Relaxed structures from a DFT study of ring-C6 adsorbed on Ru(0001)

They can include metastable forms and reference structures, such as a clean host or a free molecule. Learned potentials proposed many of the starting structures, and made any amorphous part.

A slab (C6Ru64), relaxed in rev-vdW-DF2 with the first 32 atoms held:
70
Lattice="10.8425 0 0 -5.4212 9.3898 0 0 0 20" pbc="T T F"
Ru 0 1.565 6
Ru 2.711 1.565 6
Ru 5.421 1.565 6
Ru 8.132 1.565 6
Ru -1.355 3.912 6
Ru 1.355 3.912 6
Ru 4.066 3.912 6
Ru 6.777 3.912 6
Ru -2.711 6.26 6
Ru 0 6.26 6
Ru 2.711 6.26 6
Ru 5.421 6.26 6
Ru -4.066 8.607 6
Ru -1.355 8.607 6
Ru 1.355 8.607 6
Ru 4.066 8.607 6
Ru 1.355 0.783 8.138
Ru 4.066 0.783 8.138
Ru 6.777 0.783 8.138
Ru 9.487 0.783 8.138
Ru 0 3.13 8.138
Ru 2.711 3.13 8.138
Ru 5.421 3.13 8.138
Ru 8.132 3.13 8.138
Ru -1.355 5.477 8.138
Ru 1.355 5.477 8.138
Ru 4.066 5.477 8.138
Ru 6.777 5.477 8.138
Ru -2.711 7.825 8.138
Ru 0 7.825 8.138
Ru 2.711 7.825 8.138
Ru 5.421 7.825 8.138
Ru 5.427 6.224 10.25
Ru -4.032 8.62 10.25
Ru 0.007 1.554 10.295
Ru 2.728 1.563 10.253
Ru 5.427 1.561 10.275
Ru 8.126 1.557 10.254
Ru -1.354 3.907 10.268
Ru 1.366 3.906 10.268
Ru 4.076 3.899 10.253
Ru 6.773 3.898 10.252
Ru -2.712 6.261 10.297
Ru 0.005 6.262 10.268
Ru 2.723 6.259 10.295
Ru -1.344 8.618 10.252
Ru 1.359 8.616 10.254
Ru 4.044 8.62 10.251
Ru 4.09 0.79 12.329
Ru 6.757 0.794 12.332
Ru 0.001 3.148 12.336
Ru 2.706 3.133 12.328
Ru 5.427 3.105 12.329
Ru 8.134 3.132 12.324
Ru -1.338 5.467 12.336
Ru 1.341 5.468 12.336
Ru -0.001 7.822 12.324
Ru 1.366 0.868 12.424
Ru 9.487 0.871 12.427
Ru 3.998 5.426 12.424
Ru 6.843 5.426 12.424
Ru -2.633 7.793 12.424
Ru 2.634 7.78 12.427
Ru 5.423 7.824 12.362
C 4.696 6.564 14.008
C 6.148 6.567 14.007
C -3.968 7.825 14.007
C 3.97 7.824 14.007
C -4.693 9.084 14.008
C 4.696 9.081 14.007

A slab (C6Ru64), relaxed in rev-vdW-DF2 with the first 32 atoms held:
70
Lattice="10.8425 0 0 -5.4212 9.3898 0 0 0 20" pbc="T T F"
Ru 0 1.565 6
Ru 2.711 1.565 6
Ru 5.421 1.565 6
Ru 8.132 1.565 6
Ru -1.355 3.912 6
Ru 1.355 3.912 6
Ru 4.066 3.912 6
Ru 6.777 3.912 6
Ru -2.711 6.26 6
Ru 0 6.26 6
Ru 2.711 6.26 6
Ru 5.421 6.26 6
Ru -4.066 8.607 6
Ru -1.355 8.607 6
Ru 1.355 8.607 6
Ru 4.066 8.607 6
Ru 1.355 0.783 8.138
Ru 4.066 0.783 8.138
Ru 6.777 0.783 8.138
Ru 9.487 0.783 8.138
Ru 0 3.13 8.138
Ru 2.711 3.13 8.138
Ru 5.421 3.13 8.138
Ru 8.132 3.13 8.138
Ru -1.355 5.477 8.138
Ru 1.355 5.477 8.138
Ru 4.066 5.477 8.138
Ru 6.777 5.477 8.138
Ru -2.711 7.825 8.138
Ru 0 7.825 8.138
Ru 2.711 7.825 8.138
Ru 5.421 7.825 8.138
Ru 4.072 3.876 10.25
Ru 0.011 1.559 10.268
Ru 2.721 1.551 10.254
Ru 5.418 1.55 10.252
Ru 8.133 1.559 10.268
Ru -1.35 3.914 10.268
Ru 1.368 3.912 10.295
Ru 6.775 3.913 10.297
Ru -2.699 6.271 10.252
Ru 0.004 6.268 10.254
Ru 2.689 6.273 10.252
Ru 5.455 6.273 10.25
Ru -4.049 8.605 10.253
Ru -1.349 8.604 10.275
Ru 1.35 8.6 10.254
Ru 4.073 8.597 10.295
Ru 1.351 0.785 12.328
Ru 4.072 0.758 12.329
Ru 6.778 0.784 12.324
Ru 9.488 0.8 12.336
Ru -0.015 3.12 12.336
Ru 8.149 3.12 12.336
Ru -1.355 5.475 12.324
Ru -2.686 7.832 12.329
Ru -0.02 7.836 12.332
Ru 2.643 3.078 12.425
Ru 5.488 3.079 12.424
Ru 1.279 5.433 12.427
Ru 6.854 5.446 12.424
Ru 4.069 5.476 12.363
Ru 2.711 7.913 12.427
Ru 5.431 7.91 12.425
C 3.341 4.217 14.009
C 4.793 4.219 14.008
C 2.615 5.477 14.008
C 5.519 5.477 14.008
C 3.341 6.734 14.008
C 4.795 6.736 14.009
